Relaxed structures: Sr2Sb2O2S3

One point defect at a time was put into Sr2Sb2O2S3: O vacancy; O interstitial; Sb interstitial. The perfect cell has 27 atoms. Its lattice was held, and the atoms relaxed.

Sr2Sb2O2S3 (C2/m), relaxed in HSE06:
{"group": "C2/m", "cell": {"a": 13.006, "b": 3.896, "c": 9.508, "beta": 124.82}, "sites": [["O", "4i", 0.1846, 0.5, 0.3414], ["S", "2a", 0, 0, 0], ["S", "4i", 0.135, 0.5, 0.7013], ["Sb", "4i", 0.1923, 0.5, 0.1436], ["Sr", "4i", 0.0933, 0, 0.3872]]}

A neutral O vacancy in Sr2Sb2O2S3 (C2/m), 27-atom cell, relaxed in HSE06:
26
Lattice="-6.5029 5.8444 -0.0105 6.5029 5.8444 0.0105 5.4418 0 -7.7964" pbc="T T T"
S -0.859 5.861 -7.776
S 5.644 7.776 -7.766
Sb 0.506 3.896 -6.817
Sb 7.28 5.805 -6.563
Sb 0.777 7.832 -6.573
S 2.084 1.727 -5.435
S 2.084 6.066 -5.435
O -0.499 3.896 -5.155
S 2.068 9.741 -5.181
O 5.984 5.763 -5.092
O -0.518 7.874 -5.102
Sr 4.425 3.896 -4.876
Sr -1.926 5.868 -4.815
Sr 4.577 7.769 -4.804
Sr 0.894 3.896 -3.034
Sr 7.395 5.908 -2.985
Sr 0.892 7.729 -2.996
O -0.576 5.822 -2.654
O 5.926 7.814 -2.644
S 3.382 2.053 -2.515
S 3.382 5.74 -2.515
S 3.329 9.741 -2.177
Sb 4.729 3.896 -1.319
Sb -1.738 5.78 -1.1
Sb 4.765 7.856 -1.09
S -0.284 3.896 -0.072

A neutral O vacancy in Sr2Sb2O2S3 (C2/m), 27-atom cell, relaxed in PBEsol:
26
Lattice="-6.4349 5.811 -0.0388 6.4349 5.811 0.0388 5.3506 0 -7.6514" pbc="T T T"
Sb 0.589 3.874 -6.665
Sb 0.668 7.797 -6.563
Sb 7.103 5.762 -6.524
S 2.038 1.882 -5.402
S 2.038 5.866 -5.402
S 1.996 9.685 -5.163
O -0.54 3.874 -5.059
O 5.885 5.764 -4.968
O -0.55 7.796 -5.007
Sr 4.378 3.874 -4.741
Sr -1.953 5.818 -4.73
Sr 4.482 7.742 -4.691
Sr 0.878 3.874 -2.98
Sr 0.896 7.683 -2.959
Sr 7.33 5.876 -2.92
O -0.556 5.787 -2.642
O 5.879 7.772 -2.603
S 3.325 1.938 -2.369
S 3.325 5.81 -2.369
S 3.251 9.685 -2.157
Sb 4.788 3.874 -1.171
Sb -1.729 5.819 -1.068
Sb 4.705 7.741 -1.029
S -6.349 5.834 -0.055
S -0.076 3.874 -0.001
S 0.086 7.725 -0.016

A neutral O vacancy in Sr2Sb2O2S3 (C2/m), 27-atom cell, relaxed in r2SCAN:
26
Lattice="-6.4997 5.8544 -0.0336 6.4997 5.8544 0.0336 5.4114 0 -7.773" pbc="T T T"
S -0.913 5.873 -7.778
S 5.587 7.787 -7.744
Sb 0.496 3.903 -6.804
Sb 7.248 5.825 -6.555
Sb 0.748 7.835 -6.589
S 2.059 1.775 -5.443
S 2.059 6.031 -5.443
S 2.054 9.757 -5.187
O -0.524 3.903 -5.144
O 5.964 5.78 -5.066
O -0.536 7.88 -5.1
Sr 4.405 3.903 -4.858
Sr -1.954 5.876 -4.804
Sr 4.546 7.785 -4.77
Sr 0.887 3.903 -3.032
Sr 7.39 5.912 -2.959
Sr 0.89 7.748 -2.992
O -0.578 5.838 -2.66
O 5.922 7.822 -2.626
S 3.363 2.033 -2.486
S 3.363 5.773 -2.486
S 3.32 9.757 -2.177
Sb 4.739 3.903 -1.286
Sb -1.739 5.805 -1.095
Sb 4.76 7.855 -1.062
S -0.242 3.903 -0.064

A neutral O vacancy in Sr2Sb2O2S3 (C2/m), 27-atom cell, relaxed in r2SCAN+rVV10:
26
Lattice="-6.448 5.8326 -0.0519 6.448 5.8326 0.0519 5.346 0 -7.7016" pbc="T T T"
S -0.952 5.856 -7.733
S 5.496 7.753 -7.681
Sb 0.507 3.888 -6.753
Sb 0.721 7.807 -6.572
Sb 7.169 5.802 -6.52
S 2.03 1.801 -5.415
S 2.03 5.976 -5.415
S 2.027 9.721 -5.167
O -0.532 3.888 -5.106
O -0.544 7.847 -5.069
O 5.904 5.762 -5.017
Sr 4.356 3.888 -4.801
Sr -1.958 5.85 -4.769
Sr 4.49 7.759 -4.717
Sr 0.874 3.888 -3.002
Sr 0.88 7.724 -2.972
Sr 7.328 5.886 -2.92
O -0.581 5.819 -2.641
O 5.867 7.791 -2.589
S 3.321 2.006 -2.432
S 3.321 5.77 -2.432
S 3.275 9.721 -2.161
Sb 4.712 3.888 -1.233
Sb -1.738 5.797 -1.074
Sb 4.71 7.812 -1.022
S -0.208 3.888 -0.051

A neutral O interstitial in Sr2Sb2O2S3 (C2/m), 27-atom cell, relaxed in HSE06:
28
Lattice="-6.5029 5.8444 -0.0105 6.5029 5.8444 0.0105 5.4418 0 -7.7964" pbc="T T T"
S 5.539 3.78 -7.75
S -0.838 5.811 -7.676
Sb 0.528 7.767 -6.722
Sb 0.703 3.978 -6.635
Sb 7.345 5.849 -6.46
S 2.077 5.667 -5.473
S 2.078 9.892 -5.274
S 2.123 1.824 -5.241
O -0.518 3.859 -5.122
O 5.972 5.848 -5.079
O -0.559 7.778 -5.106
Sr 4.501 3.91 -4.767
Sr -1.958 5.799 -4.716
Sr 4.545 7.798 -4.749
Sr 0.855 3.85 -3.003
Sr 0.708 7.827 -2.988
Sr 7.354 5.797 -2.92
O 5.818 3.922 -2.582
O 3.182 4.657 -2.588
O -0.599 5.779 -2.595
O 5.984 7.736 -2.56
S 3.13 6.319 -2.493
S 3.316 9.419 -2.29
S 3.341 1.749 -2.101
Sb 4.563 3.73 -1.121
Sb -1.662 5.853 -0.968
Sb 4.768 7.838 -1.044
S -0.306 7.771 -0.027

A neutral O interstitial in Sr2Sb2O2S3 (C2/m), 27-atom cell, relaxed in PBEsol:
28
Lattice="-6.4349 5.811 -0.0388 6.4349 5.811 0.0388 5.3506 0 -7.6514" pbc="T T T"
S 5.457 3.84 -7.609
S -0.939 5.774 -7.6
S 5.126 7.72 -7.637
Sb 0.655 3.874 -6.578
Sb 0.572 7.68 -6.61
Sb 7.168 5.774 -6.433
S 2.041 5.7 -5.403
S 2.08 1.87 -5.243
S 2.038 9.77 -5.228
O -0.55 3.835 -5.03
O 5.872 5.806 -4.959
O -0.593 7.727 -5.027
Sr -1.973 5.762 -4.665
Sr 4.425 3.875 -4.647
Sr 4.463 7.751 -4.615
Sr 0.851 3.829 -2.967
Sr 7.287 5.765 -2.864
Sr 0.675 7.78 -2.944
O -0.6 5.736 -2.59
O 5.771 3.911 -2.523
O 3.14 4.659 -2.497
O 5.928 7.7 -2.508
S 3.058 6.33 -2.335
S 3.25 9.431 -2.17
S 3.276 1.754 -2.094
Sb 4.538 3.708 -1.021
Sb -1.683 5.748 -0.954
Sb 4.769 7.776 -0.924

A neutral O interstitial in Sr2Sb2O2S3 (C2/m), 27-atom cell, relaxed in r2SCAN:
28
Lattice="-6.4997 5.8544 -0.0336 6.4997 5.8544 0.0336 5.4114 0 -7.773" pbc="T T T"
S 5.511 3.812 -7.731
S -0.878 5.825 -7.679
Sb 0.522 7.763 -6.717
Sb 0.681 3.968 -6.637
Sb 7.314 5.843 -6.451
S 2.053 5.701 -5.46
S 2.107 1.843 -5.253
S 2.063 9.896 -5.272
O -0.538 3.862 -5.116
O 5.951 5.856 -5.051
O -0.58 7.792 -5.105
Sr 4.478 3.914 -4.741
Sr -1.978 5.808 -4.713
Sr 4.516 7.808 -4.724
Sr 0.85 3.853 -3.002
Sr 0.698 7.843 -2.992
Sr 7.35 5.807 -2.892
O 5.809 3.937 -2.561
O 3.171 4.657 -2.577
O -0.602 5.786 -2.602
O 5.97 7.749 -2.543
S 3.108 6.329 -2.448
S 3.301 9.46 -2.26
S 3.33 1.753 -2.115
Sb 4.551 3.731 -1.095
Sb -1.666 5.845 -0.969
Sb 4.768 7.854 -1.01
S -0.297 7.789 -0.021

A neutral O interstitial in Sr2Sb2O2S3 (C2/m), 27-atom cell, relaxed in r2SCAN+rVV10:
28
Lattice="-6.448 5.8326 -0.0519 6.448 5.8326 0.0519 5.346 0 -7.7016" pbc="T T T"
S 5.453 3.817 -7.662
S -0.911 5.8 -7.64
Sb 0.525 7.73 -6.677
Sb 0.668 3.939 -6.605
Sb 7.229 5.813 -6.422
S 2.024 5.694 -5.409
S 2.081 1.849 -5.231
S 2.036 9.836 -5.248
O -0.549 3.843 -5.085
O -0.591 7.762 -5.077
O 5.891 5.831 -5.004
Sr 4.424 3.896 -4.685
Sr -1.98 5.782 -4.687
Sr 4.457 7.775 -4.671
Sr 0.836 3.833 -2.983
Sr 0.68 7.816 -2.974
Sr 7.296 5.784 -2.859
O -0.607 5.76 -2.588
O 5.758 3.931 -2.521
O 3.134 4.647 -2.522
O 5.913 7.716 -2.505
S 3.063 6.315 -2.387
S 3.261 9.447 -2.223
S 3.293 1.753 -2.101
Sb 4.512 3.722 -1.047
Sb -1.672 5.812 -0.958
Sb 4.727 7.82 -0.962
S -0.272 7.756 -0.011

A neutral Sb interstitial in Sr2Sb2O2S3 (C2/m), 27-atom cell, spin-polarized, relaxed in HSE06:
28
Lattice="-6.5029 5.8444 -0.0105 6.5029 5.8444 0.0105 5.4418 0 -7.7964" pbc="T T T"
S 11.425 6.086 -7.76
S 6.2 7.234 -7.677
Sb 0.611 3.858 -6.852
Sb 0.725 7.75 -6.573
Sb 7.743 5.949 -6.293
S 1.997 5.818 -5.782
S 2.155 2.535 -5.524
O 5.826 9.738 -5.354
S 2.269 9.198 -5.322
O -0.529 7.75 -5.087
O 6.301 5.687 -4.984
Sr 4.686 7.589 -5.034
Sr -2.059 5.865 -4.754
Sr 4.657 3.863 -4.581
Sr 0.621 3.891 -3.288
Sr 0.916 7.755 -3.005
S 3.099 5.742 -2.76
O -0.623 5.896 -2.716
Sr 7.245 5.96 -2.701
O 5.658 7.852 -2.747
S 3.127 1.934 -2.558
O -0.467 9.702 -2.432
S 3.218 10.123 -2.332
Sb -1.81 5.89 -1.164
Sb 4.518 7.997 -1.159
Sb 2.681 4.223 -0.922
Sb -1.127 9.612 -0.6
S -0.571 3.844 -0.076

A neutral Sb interstitial in Sr2Sb2O2S3 (C2/m), 27-atom cell, spin-polarized, relaxed in PBEsol:
28
Lattice="-6.4349 5.811 -0.0388 6.4349 5.811 0.0388 5.3506 0 -7.6514" pbc="T T T"
S 6.105 7.176 -7.579
S 11.262 6.034 -7.541
Sb 0.56 3.845 -6.821
Sb 0.635 7.688 -6.557
Sb 7.698 5.905 -6.111
S 1.981 5.787 -5.725
S 2.149 2.523 -5.485
S 2.221 9.176 -5.294
O 5.722 9.679 -5.246
O -0.566 7.697 -5.007
Sr 4.61 7.549 -4.93
O 6.189 5.669 -4.847
Sr -2.068 5.821 -4.651
Sr 4.591 3.849 -4.493
Sr 0.623 3.862 -3.273
Sr 0.91 7.714 -2.994
S 3.117 5.774 -2.727
O -0.598 5.852 -2.685
O 5.605 7.828 -2.679
Sr 7.127 5.918 -2.595
S 3.038 1.96 -2.467
O -0.472 9.615 -2.403
S 3.145 10.061 -2.235
Sb -1.744 5.858 -1.073
Sb 4.425 7.936 -1.089
Sb 2.602 4.236 -0.901
Sb -1.152 9.482 -0.559
S -0.528 3.824 -0.017

A neutral Sb interstitial in Sr2Sb2O2S3 (C2/m), 27-atom cell, spin-polarized, relaxed in r2SCAN:
28
Lattice="-6.4997 5.8544 -0.0336 6.4997 5.8544 0.0336 5.4114 0 -7.773" pbc="T T T"
S 11.397 6.112 -7.715
S 6.176 7.25 -7.664
Sb 0.594 3.848 -6.853
Sb 0.713 7.755 -6.573
Sb 7.724 5.942 -6.266
S 1.987 5.829 -5.743
S 2.136 2.524 -5.499
S 2.248 9.231 -5.306
O 5.799 9.754 -5.328
O -0.548 7.759 -5.086
O 6.262 5.69 -4.967
Sr 4.658 7.6 -5.008
Sr -2.085 5.874 -4.763
Sr 4.632 3.868 -4.575
Sr 0.608 3.908 -3.281
Sr 0.911 7.769 -3.003
S 3.114 5.763 -2.74
O -0.637 5.914 -2.72
Sr 7.226 5.97 -2.695
O 5.649 7.874 -2.731
S 3.113 1.93 -2.55
O -0.476 9.715 -2.442
S 3.197 10.139 -2.32
Sb -1.828 5.909 -1.163
Sb 4.503 8.012 -1.135
Sb 2.677 4.22 -0.914
Sb -1.112 9.631 -0.593
S -0.574 3.859 -0.068

A neutral Sb interstitial in Sr2Sb2O2S3 (C2/m), 27-atom cell, spin-polarized, relaxed in r2SCAN+rVV10:
28
Lattice="-6.448 5.8326 -0.0519 6.448 5.8326 0.0519 5.346 0 -7.7016" pbc="T T T"
S 11.279 6.09 -7.617
S 6.113 7.218 -7.611
Sb 0.576 3.83 -6.822
Sb 0.69 7.714 -6.549
Sb 7.671 5.913 -6.206
S 1.963 5.804 -5.682
S 2.108 2.51 -5.452
S 2.218 9.208 -5.279
O 5.73 9.719 -5.278
O -0.561 7.728 -5.059
Sr 4.605 7.567 -4.962
O 6.202 5.668 -4.919
Sr -2.093 5.853 -4.728
Sr 4.582 3.856 -4.536
Sr 0.59 3.899 -3.26
Sr 0.906 7.743 -2.99
S 3.111 5.76 -2.702
O -0.638 5.9 -2.696
Sr 7.153 5.949 -2.655
O 5.592 7.851 -2.691
S 3.074 1.931 -2.519
O -0.481 9.671 -2.427
S 3.156 10.099 -2.29
Sb -1.818 5.894 -1.134
Sb 4.443 7.977 -1.098
Sb 2.636 4.199 -0.901
Sb -1.111 9.58 -0.577
S -0.57 3.849 -0.051
